Relaxed structures: Pm-3m NdHg(110) on Fm-3m Au(100)

5 cells of NdHg(110) on 12 of Au(100), with [1-12] along [01-2]; the film is strained by +2.6% and −3.2% in the plane and +1.1% along its normal. The learned potential PET-MAD placed the film on the substrate, for up to three pairs of terminations. DFT then relaxed up to 6 Å on each side of the interface, with the rest of the substrate held and the rest of the film rigid, and the same atoms of each slab alone.

The interface (72 Au, 25 Hg and 25 Nd atoms), relaxed in r2SCAN+rVV10:
122
Lattice="2.9074 8.722 0 -11.6294 0 0 0 0 38.4" pbc="T T F"
Au -10.173 1.448 7.101
Au -7.266 1.448 7.101
Au -4.358 1.448 7.101
Au -1.451 1.448 7.101
Au -10.173 4.355 7.101
Au -7.266 4.355 7.101
Au -4.358 4.355 7.101
Au -1.451 4.355 7.101
Au -7.266 7.262 7.101
Au -4.358 7.262 7.101
Au -1.451 7.262 7.101
Au 1.456 7.262 7.101
Au -8.721 2.9 9.138
Au -5.814 2.9 9.138
Au -2.906 2.9 9.138
Au 0.001 2.9 9.138
Au -8.721 5.807 9.138
Au -5.814 5.807 9.138
Au -2.906 5.807 9.138
Au 0.001 5.807 9.138
Au -8.721 8.715 9.138
Au -5.814 8.715 9.138
Au -2.906 8.715 9.138
Au 0.001 8.715 9.138
Au -10.169 1.457 11.206
Au -7.262 1.457 11.206
Au -4.354 1.457 11.206
Au -1.447 1.457 11.206
Au -10.169 4.364 11.206
Au -7.262 4.364 11.206
Au -4.354 4.364 11.206
Au -1.447 4.364 11.206
Au -7.262 7.271 11.206
Au -4.354 7.271 11.206
Au -1.447 7.271 11.206
Au 1.46 7.271 11.206
Au -2.942 0.008 13.246
Au -2.91 2.921 13.238
Au -8.696 2.951 13.235
Au -5.792 5.807 13.237
Au -0.016 5.784 13.238
Au -11.618 0.002 13.312
Au -8.674 0.001 13.251
Au -5.824 2.904 13.255
Au 0.019 2.888 13.264
Au -8.728 5.843 13.269
Au -2.885 5.829 13.264
Au -2.901 8.721 13.281
Au -10.008 1.507 15.235
Au 1.289 7.239 15.232
Au -1.575 1.513 15.287
Au -1.432 4.316 15.331
Au -7.283 4.408 15.338
Au -4.359 4.361 15.255
Au -7.11 7.204 15.283
Au -7.219 1.503 15.381
Au -4.41 1.469 15.351
Au 1.451 4.365 15.368
Au -1.493 7.236 15.413
Au -4.287 7.256 15.382
Au -8.698 8.714 16.904
Au -5.803 0.051 17.429
Au 0.16 2.689 17.444
Au -8.896 6.025 17.405
Au -8.58 3.146 17.547
Au -5.748 3.327 17.473
Au -2.966 5.376 17.468
Au -0.145 5.573 17.545
Au -8.738 0.299 17.577
Au -2.971 2.517 17.593
Au -5.743 6.187 17.617
Au 0.055 8.41 17.626
Nd -0.047 0.036 19.71
Nd -6.638 1.668 19.734
Nd -2.158 7.096 19.707
Nd -1.244 3.693 19.808
Hg -4.392 4.388 19.848
Nd -7.545 5.078 19.803
Hg -9.805 2.643 20.031
Hg 1.014 6.135 20.041
Hg -3.217 1.024 20.069
Hg -5.6 7.757 20.07
Hg -5.841 0.023 22.536
Hg -0.658 1.793 22.485
Hg -8.12 6.988 22.484
Nd -9.067 0.855 22.597
Nd -3.877 2.703 22.562
Hg -7.045 3.466 22.59
Nd 1.427 4.389 22.623
Hg -1.724 5.328 22.589
Nd -4.901 6.081 22.559
Nd 0.283 7.927 22.595
Nd -0.06 0.021 25.235
Hg -3.258 0.893 25.235
Nd -6.456 1.765 25.235
Hg -9.654 2.637 25.235
Nd -1.223 3.509 25.235
Hg -4.421 4.382 25.235
Nd -7.619 5.254 25.235
Hg 0.812 6.126 25.235
Nd -2.386 6.998 25.235
Hg -5.584 7.87 25.235
Nd -9.072 0.89 28.023
Nd -3.839 2.634 28.023
Nd 1.394 4.378 28.023
Nd -5.002 6.123 28.023
Nd 0.231 7.867 28.023
Hg -5.872 0.025 28.18
Hg -0.638 1.769 28.18
Hg -7.034 3.514 28.18
Hg -1.801 5.258 28.18
Hg -8.197 7.003 28.18
Hg -3.264 0.895 30.806
Hg -9.66 2.64 30.806
Hg -4.427 4.384 30.806
Hg 0.807 6.129 30.806
Hg -5.59 7.873 30.806
Nd -0.064 0.019 30.942
Nd -6.46 1.764 30.942
Nd -1.227 3.508 30.942
Nd -7.623 5.252 30.942
Nd -2.39 6.997 30.942

The strained slab of Pm-3m NdHg(110) alone (25 Hg and 25 Nd atoms), relaxed in r2SCAN+rVV10:
50
Lattice="2.9074 8.722 0 -11.6294 0 0 0 0 25.6" pbc="T T F"
Nd -0.008 0.035 7.514
Hg -3.206 0.907 7.504
Nd -6.405 1.78 7.514
Hg -9.602 2.652 7.504
Nd -1.172 3.524 7.512
Hg -4.37 4.397 7.504
Nd -7.568 5.269 7.512
Hg 0.864 6.141 7.504
Nd -2.335 7.013 7.513
Hg -5.532 7.885 7.504
Hg -5.822 0.035 10.064
Nd -9.021 0.907 10.141
Hg -0.591 1.781 10.063
Nd -3.788 2.652 10.14
Hg -6.987 3.526 10.062
Nd 1.445 4.396 10.142
Hg -1.753 5.269 10.062
Nd -4.95 6.141 10.142
Hg -8.148 7.013 10.063
Nd 0.283 7.885 10.141
Nd -0.008 0.036 12.794
Hg -3.206 0.908 12.794
Nd -6.404 1.78 12.794
Hg -9.602 2.652 12.794
Nd -1.171 3.524 12.794
Hg -4.369 4.397 12.794
Nd -7.567 5.269 12.794
Hg 0.864 6.141 12.794
Nd -2.334 7.013 12.794
Hg -5.532 7.885 12.794
Nd -9.021 0.904 15.582
Nd -3.787 2.649 15.582
Nd 1.446 4.393 15.582
Nd -4.95 6.138 15.582
Nd 0.283 7.882 15.582
Hg -5.819 0.04 15.739
Hg -0.586 1.784 15.739
Hg -6.982 3.529 15.739
Hg -1.749 5.273 15.739
Hg -8.145 7.018 15.739
Hg -3.212 0.91 18.365
Hg -9.608 2.655 18.365
Hg -4.375 4.399 18.365
Hg 0.859 6.144 18.365
Hg -5.538 7.888 18.365
Nd -0.012 0.034 18.502
Nd -6.408 1.778 18.502
Nd -1.175 3.523 18.502
Nd -7.571 5.267 18.502
Nd -2.338 7.012 18.502
